Relaxed surfaces of Zr6Ga2C (P21/c)

Miller indices refer to the conventional cell with roughly a = 5.8 Å, b = 7.1 Å, c = 10.4 Å, beta = 122.6°. A slab's termination, or an adsorbate's site, needn't be the most stable one. Unless it was free, the lattice is the bulk crystal's, which may come from another functional.

A (13-1) slab (10 C, 20 Ga and 60 Zr atoms, net moment 12.3 μB), relaxed in r2SCAN:
90
Lattice="8.7139 0 0 0.3741 18.7565 0 0 0 24.8166" pbc="T T F"
Ga 6.746 11.58 7.34
Zr 5.07 16.893 7.719
Zr 8.606 17.233 7.797
Ga 6.548 2.758 7.866
Zr 6.869 14.362 7.874
Zr 0.488 1.635 7.968
Zr 6.858 5.58 8.129
C 4.628 14.811 8.068
Zr 3.985 1.45 8.161
Zr 4.208 12.644 8.198
Zr 2.28 4.53 8.299
Ga 2.629 7.969 8.254
Ga 2.506 18.141 8.279
C 0.189 5.236 8.448
Zr 5.098 9.487 8.444
Zr 8.475 9.559 8.392
Zr 0.638 12.439 8.485
Zr 2.441 15.387 8.684
Zr 6.653 0.793 9.847
Ga 6.781 7.834 9.805
Ga 6.852 16.756 9.791
Zr 0.685 6.793 9.9
Zr 4.942 3.574 10.011
Zr 8.362 3.668 9.989
Zr 2.42 10.146 9.96
Zr 4.203 6.619 10.111
C 8.9 10.87 10.104
Zr 6.741 11.756 10.111
C 4.415 1.334 10.321
Ga 2.567 13.246 10.373
Zr 5.078 14.722 10.417
Zr 4.306 17.881 10.522
Zr 8.607 14.754 10.567
Zr 2.207 1.995 10.671
Zr 0.824 17.677 10.732
Ga 2.281 4.773 10.993
Zr 8.427 9.251 11.64
Zr 4.946 8.926 11.827
Zr 0.681 12.102 11.987
Ga 6.682 3.379 12.136
Zr 6.803 6.167 12.052
Zr 4.266 12.065 12.24
Ga 6.814 13.524 12.249
Zr 2.544 15.355 12.257
C 4.544 6.712 12.408
C 0.374 16.09 12.408
Zr 4.822 1.359 12.576
Zr 6.918 16.826 12.56
Ga 2.648 18.657 12.567
Ga 2.406 10.045 12.681
Zr 8.407 1.322 12.829
Zr 2.285 7.257 12.765
Zr 4.142 4.498 12.99
Zr 0.661 4.173 13.176
Ga 6.807 8.651 13.823
Zr 6.881 11.429 14.146
Zr 8.638 14.504 14.085
Zr 0.856 17.427 14.25
Zr 5.156 14.3 14.295
Ga 6.521 0.179 14.443
Zr 4.384 17.459 14.399
C 4.673 12.09 14.495
Zr 2.347 1.668 14.705
C 0.188 2.554 14.713
Zr 4.885 6.805 14.706
Zr 0.726 9.756 14.828
Zr 4.146 9.85 14.805
Zr 6.668 3.278 14.856
Zr 8.403 6.631 14.916
Ga 2.307 5.59 15.011
Zr 2.436 12.631 14.969
Ga 2.61 15.424 15.025
Zr 7.021 16.794 16.132
Zr 8.45 0.985 16.332
Zr 0.613 3.865 16.425
Zr 3.99 3.937 16.372
C 0.185 8.189 16.369
Zr 6.808 8.894 16.517
Ga 6.956 14.04 16.538
Zr 4.88 0.781 16.618
Ga 6.459 5.455 16.562
Zr 2.23 7.845 16.688
Zr 5.103 11.974 16.655
C 4.834 17.37 16.749
Zr 8.6 11.789 16.849
Zr 2.593 17.819 16.942
Ga 2.54 10.666 16.95
Zr 0.856 14.948 17.02
Zr 4.392 15.288 17.098
Ga 2.342 1.844 17.477

A (21-3) slab (10 C, 20 Ga and 60 Zr atoms, net moment 11 μB), relaxed in r2SCAN with the first 26 atoms held:
90
Lattice="11.2223 0 0 2.4069 12.4848 0 0 0 27.5813" pbc="T T F"
Ga 3.471 8.126 11.862
Zr 1.086 0.338 12.061
Zr 5.879 9.707 12.441
C 5.66 1.378 12.594
C 6.863 7.62 12.594
Zr 7.847 5.533 12.747
Zr 10.233 2.417 13.127
Ga 10.255 7.114 13.326
Zr 5.262 3.335 13.76
Zr 5.027 6.842 13.77
Zr 10.846 9.815 13.773
Zr 2.887 10.048 13.822
Ga 8.139 10.586 13.842
Zr 4.073 0.327 13.912
Ga 12.45 12.274 13.893
Zr 7.336 0.561 13.961
Zr 1.933 3.534 13.964
Zr 1.698 7.041 13.975
Ga 7.927 3.261 14.409
Zr 7.949 7.958 14.607
Zr 10.335 4.843 14.988
C 11.319 2.756 15.141
C 12.523 8.998 15.141
Zr 1.081 0.668 15.294
Zr 5.874 10.038 15.674
Ga 3.489 2.25 15.873
Zr 8.102 2.432 7.657
Ga 10.093 4.315 8.107
Zr 12.747 12.052 8.156
Ga 12.619 9.36 8.48
Zr 5.289 1.12 8.646
Zr 10.916 6.973 8.552
C 6.598 3.252 8.801
Zr 1.507 4.324 8.85
Ga 8.179 7.685 8.769
Zr 2.925 7.139 8.938
Zr 4.676 4.216 8.978
Zr 9.973 10.034 8.973
C 8.403 11.543 8.978
Zr 1.81 0.995 9.067
Zr 6.777 10.111 9.209
Ga 7.854 0.274 9.265
Zr 7.834 5.027 9.555
Zr 10.216 2.091 9.942
C 1.209 6.227 10.05
Zr 3.452 10.375 10.141
C 2.43 12.45 10.058
Zr 5.816 7.238 10.572
Ga 5.745 11.998 10.829
Zr 7.133 2.374 11.111
Zr 12.032 8.211 11.146
Zr 3.91 2.202 11.277
Ga 1.228 2.993 11.286
Zr 10.789 5.21 11.338
Zr 11.829 11.668 11.274
Zr 8.473 11.906 11.319
Zr 8.673 8.424 11.437
Ga 5.568 4.704 11.481
Zr 2.858 5.391 11.468
Zr 9.512 1.893 16.306
Zr 4.017 4.995 16.289
Zr 7.312 5.176 16.333
Ga 1.33 5.712 16.314
Zr 12.155 10.992 16.387
Ga 5.695 7.399 16.464
Zr 10.968 7.999 16.501
Zr 2.984 8.167 16.529
Zr 8.809 11.193 16.495
Zr 6.147 2.152 16.566
Ga 3.601 10.836 16.969
Zr 1.134 3.139 17.165
Zr 5.935 12.466 17.567
C 5.703 4.146 17.655
C 6.96 10.386 17.684
Zr 8.028 8.252 17.768
Zr 10.139 5.326 18.096
Zr 0.2 0.407 18.412
Ga 10.38 9.982 18.459
Zr 5.185 9.347 18.684
Zr 8.4 0.208 18.793
Zr 4.052 3.144 18.784
Zr 2.085 6.244 18.837
Zr 5.336 6.023 18.874
Ga 9.97 2.682 18.997
Zr 13.056 9.53 19.032
Ga 5.729 0.931 19.116
Zr 7.26 3.46 19.118
Zr 7.931 10.73 19.563
Ga 7.983 6.182 19.71
Zr 10.467 7.617 19.751

A (11-4) slab (10 C, 20 Ga and 60 Zr atoms, net moment 10.8 μB), relaxed in r2SCAN with the first 31 atoms held:
90
Lattice="9.1409 0 0 -1.9884 16.1409 0 0 0 26.7384" pbc="T T F"
Zr 3.304 3.425 11.252
Ga 7.306 6.687 11.324
Zr 7.411 11.862 11.487
Zr 6.598 15.251 11.628
C 5.471 3.772 11.983
Zr 2.355 8.434 12.337
Zr 1.542 11.823 12.479
Ga 3.635 0.858 12.642
Zr 7.637 4.119 12.713
Zr 5.146 5.887 12.862
Zr 6.063 9.277 12.973
Ga 7.683 1.342 13.071
Zr 4.788 12.87 13.118
C 2.641 13.729 13.192
Ga -0.411 9.975 13.313
Zr 0.495 14.587 13.266
Zr 1.208 2.039 13.411
Zr 2.126 5.43 13.522
Zr -0.366 7.197 13.671
Ga 3.636 10.459 13.742
Zr 3.741 15.634 13.905
Zr 4.917 2.882 14.047
C 1.801 7.544 14.401
Zr -1.315 12.206 14.756
Zr 7.013 15.595 14.897
Ga -0.035 4.63 15.06
Zr 3.967 7.891 15.132
Zr 1.476 9.659 15.28
Zr 2.393 13.049 15.391
Zr 3.106 0.501 15.537
Ga 4.012 5.114 15.49
Zr 0.433 0.829 7.705
Zr -0.318 4.265 7.949
Ga -0.322 9.622 7.881
Zr 3.634 12.764 8.186
Zr 1.474 14.72 8.232
Ga 6.896 2.334 8.308
Zr 2.874 5.297 8.323
C 0.868 6.141 8.327
Ga 3.692 9.977 8.258
Zr 7.986 7.043 8.4
Zr 4.233 1.732 8.521
Zr 6.402 10.792 8.69
Zr -1.646 14.083 8.698
Ga 1.813 2.899 8.903
Zr 4.877 15.73 8.889
Zr 1.808 8.089 9.07
Zr 1.062 11.513 9.287
C 9.066 0.016 9.602
Zr 6.086 4.589 9.924
Zr 5.263 8.093 9.951
Ga 5.349 13.213 10.246
Zr 2.168 0.353 10.313
Zr 8.776 2.145 10.445
Zr 0.6 5.538 10.646
Zr -0.684 9.101 10.649
Ga 0.186 13.743 10.663
Ga 3.308 6.219 10.824
C 6.287 9.978 10.774
Zr 4.13 10.81 10.859
Zr 2.896 14.45 10.998
Zr 5.791 1.617 11.127
C 0.976 1.34 15.602
Zr 7.94 2.209 15.721
Zr 6.682 5.754 15.734
Ga 5.157 13.669 15.708
Zr 7.643 9.147 15.922
Zr 5.121 10.912 16.061
Ga -0.1 14.241 16.123
Zr 2.025 3.236 16.397
Zr 1.208 6.703 16.458
C 7.346 11.29 16.769
Zr 3.983 15.834 17.057
Zr 5.39 3.17 17.269
Zr 0.406 11.684 17.435
Ga 5.496 8.375 17.487
C 2.728 14.034 17.557
Zr 0.789 0.543 17.695
Zr 6.977 13.385 17.712
Zr 3.065 9.465 17.888
Zr 8.366 4.177 17.986
C 6.378 5.109 18.04
Zr 4.385 5.983 18.033
Ga 0.369 8.959 18.061
Ga 3.488 1.259 18.199
Zr 3.991 12.555 18.292
Zr 7.612 6.979 18.424
Ga 7.437 1.576 18.452
Zr 1.043 14.66 18.553
Zr 6.939 10.449 18.683

A (12-2) slab (8 C, 16 Ga and 48 Zr atoms, net moment 15.7 μB), relaxed in r2SCAN:
72
Lattice="10.5667 0 0 -4.0111 11.8839 0 0 0 27.0597" pbc="T T F"
Ga 1.226 6.275 7.548
Zr 1.834 3.554 7.723
Zr 4.032 5.509 7.944
Zr 4.868 2.689 8.409
Zr 2.789 8.425 8.46
Zr -1.049 5.007 8.724
Ga 6.598 5.015 9.008
Zr 2.5 11.493 9.134
Ga -0.043 2.528 9.338
Zr -0.192 8.026 9.335
C 1.191 9.773 9.292
C 3.251 3.908 9.375
Zr 7.736 2.604 10.175
Zr 1.852 5.561 10.205
Ga 4.569 10.009 10.233
Zr 5.145 7.235 10.388
Zr -0.189 11.041 10.628
Zr 2.442 2.222 10.681
Zr 7.434 9.241 10.728
Ga 5.234 1.55 10.912
Zr 10.081 0.418 11.075
Zr 4.758 4.298 11.081
Zr 8.061 6.078 11.229
Zr 2.123 8.891 11.33
Zr -0.575 3.548 11.961
Ga -0.723 8.717 11.968
C 8.555 1.732 12.115
C 6.602 7.679 12.108
Zr 3.103 11.815 12.144
Ga 3.339 6.579 12.336
Zr 0.481 6.419 12.955
Zr 5.165 9.288 12.961
Zr -2.197 11.079 13.145
Ga 1.241 1.923 13.189
Zr 7.081 3.066 13.311
Zr 4.07 1.211 13.487
Zr 5.764 6.095 13.573
Zr 2.753 4.239 13.748
Ga 8.593 5.382 13.87
Zr -2.548 8.111 13.915
Zr 9.352 0.887 14.105
Zr 0.657 9.902 14.098
Ga 6.495 0.727 14.724
C 1.279 5.574 14.944
Zr 2.719 7.374 14.915
C -0.78 11.511 14.952
Zr -0.159 3.757 15.099
Ga 6.545 10.473 15.092
Zr 3.699 10.299 15.729
Zr 1.772 1.228 15.831
Zr 5.075 3.007 15.979
Zr -0.248 6.888 15.985
Ga 4.599 5.756 16.148
Zr -1.612 9.948 16.332
Zr 7.391 5.084 16.378
Zr 6.011 8.148 16.432
Zr 4.688 0.071 16.672
Ga 1.253 9.181 16.827
Zr 7.981 1.744 16.854
Zr 2.098 4.702 16.885
C 6.583 3.398 17.685
Ga -0.69 4.778 17.722
Zr 6.014 11.164 17.725
C 4.631 9.416 17.768
Zr 3.322 7.696 17.926
Ga 3.235 2.29 18.051
Zr 0.315 2.298 18.336
Zr 3.033 10.765 18.599
Zr 4.965 4.616 18.65
Zr 5.801 1.797 19.116
Zr 8 3.752 19.336
Ga 8.607 1.031 19.511
